Relaxed surfaces of ZnMgCaAs3Cs3 (Aem2)

Miller indices refer to the conventional cell with roughly a = 8.1 Å, b = 6.5 Å, c = 19.8 Å. A slab's termination, or an adsorbate's site, needn't be the most stable one. Unless it was free, the lattice is the bulk crystal's, which may come from another functional.

A (100) slab (12 As, 4 Ca, 12 Cs, 4 Mg and 4 Zn atoms), relaxed in r2SCAN+D3(BJ):
36
Lattice="6.7096 0 0 -3.3548 10.0262 0 0 0 30.829" pbc="T T F"
Cs 5.032 4.701 8.142
Cs 1.677 1.495 8.196
Cs 1.677 8.417 8.239
As 1.677 4.714 9.771
As 5.032 1.464 9.88
As -1.677 8.49 9.855
Mg 0.005 3.108 11.236
Mg 3.349 3.108 11.236
Ca 0.001 6.591 11.23
Ca 3.354 6.591 11.23
Zn -0.004 9.974 11.232
Zn 3.359 9.974 11.232
As 1.677 1.46 12.597
As 1.677 8.482 12.618
As 5.032 4.722 12.692
Cs 5.032 1.503 14.221
Cs -1.677 8.373 14.212
Cs 1.677 4.773 14.296
Cs 5.032 4.773 16.533
Cs 1.677 1.503 16.608
Cs 1.677 8.373 16.617
As 1.677 4.722 18.137
As 5.032 1.46 18.232
As -1.677 8.482 18.211
Mg -0.005 3.108 19.593
Mg 3.36 3.108 19.593
Ca -0.001 6.591 19.599
Ca 3.355 6.591 19.599
Zn 0.004 9.974 19.597
Zn 3.351 9.974 19.597
As 1.677 1.464 20.949
As 1.677 8.49 20.974
As 5.032 4.714 21.058
Cs 5.032 1.495 22.633
Cs -1.677 8.417 22.59
Cs 1.677 4.701 22.687

A (001) slab (12 As, 4 Ca, 12 Cs, 4 Mg and 4 Zn atoms), relaxed in r2SCAN+D3(BJ) with the first 22 atoms held:
36
Lattice="6.7096 0 0 0 8.3454 0 0 0 36.4324" pbc="T T F"
As 1.677 1.456 13.442
Cs 5.032 3.052 13.392
Cs 1.677 5.294 13.392
As 5.032 6.889 13.442
Mg 0 0 15.059
Mg 3.355 0 15.059
As 5.032 1.358 16.704
Cs 1.677 2.984 16.657
Cs 5.032 5.361 16.657
As 1.677 6.987 16.704
Zn 0 0 18.216
Zn 3.355 0 18.216
As 1.677 1.388 19.707
As 5.032 6.958 19.707
Cs 5.032 2.977 19.816
Cs 1.677 5.369 19.816
Ca 0 0 21.595
Ca 3.355 0 21.595
Cs 1.677 3.052 23.418
Cs 5.032 5.294 23.418
As 5.032 1.456 23.468
As 1.677 6.889 23.468
Zn 3.355 0 8.941
Cs 1.551 3.015 9.098
Cs 5.159 5.33 9.098
As 4.873 1.597 9.697
As 1.837 6.749 9.697
Ca 0 0 11.426
Ca 3.355 0 11.748
Mg 0 0 24.881
Mg 3.355 0 25.15
As 1.585 1.473 26.676
As 5.125 6.873 26.676
Cs 4.906 2.909 27.164
Cs 1.803 5.436 27.164
Zn 0 0 27.509

A (100) slab (18 As, 6 Ca, 18 Cs, 6 Mg and 6 Zn atoms), relaxed in r2SCAN+D3(BJ) with the first 18 atoms held:
54
Lattice="6.7096 0 0 -3.3548 10.0262 0 0 0 39.1744" pbc="T T F"
Cs 5.032 4.77 16.535
Cs 1.677 1.505 16.603
Cs 1.677 8.371 16.611
As 1.677 4.72 18.131
As 5.032 1.457 18.229
As -1.677 8.48 18.2
Mg 0 3.103 19.587
Mg 3.355 3.103 19.587
Ca 0 6.593 19.587
Ca 3.355 6.593 19.587
Zn 0 9.971 19.587
Zn 3.355 9.971 19.587
As 1.677 1.457 20.945
As 5.032 4.72 21.043
As 1.677 8.48 20.975
Cs 5.032 1.505 22.571
Cs 1.677 4.77 22.639
Cs -1.677 8.371 22.564
Cs 5.032 4.701 8.142
Cs 1.677 1.495 8.196
Cs 1.677 8.417 8.239
As 1.677 4.714 9.771
As 5.032 1.464 9.88
As -1.677 8.49 9.855
Mg 0.005 3.108 11.236
Mg 3.349 3.108 11.236
Ca 0.001 6.591 11.23
Ca 3.354 6.591 11.23
Zn -0.004 9.974 11.232
Zn 3.359 9.974 11.232
As 1.677 1.46 12.597
As 1.677 8.482 12.618
As 5.032 4.722 12.692
Cs 5.032 1.503 14.221
Cs -1.677 8.373 14.212
Cs 1.677 4.773 14.296
Cs 5.032 4.773 24.879
Cs 1.677 1.503 24.953
Cs 1.677 8.373 24.962
As 1.677 4.722 26.482
As 5.032 1.46 26.578
As -1.677 8.482 26.557
Mg -0.005 3.108 27.938
Mg 3.36 3.108 27.938
Ca -0.001 6.591 27.944
Ca 3.355 6.591 27.944
Zn 0.004 9.974 27.942
Zn 3.351 9.974 27.942
As 1.677 1.464 29.294
As 1.677 8.49 29.32
As 5.032 4.714 29.403
Cs -1.677 8.417 30.936
Cs 5.032 1.495 30.978
Cs 1.677 4.701 31.032
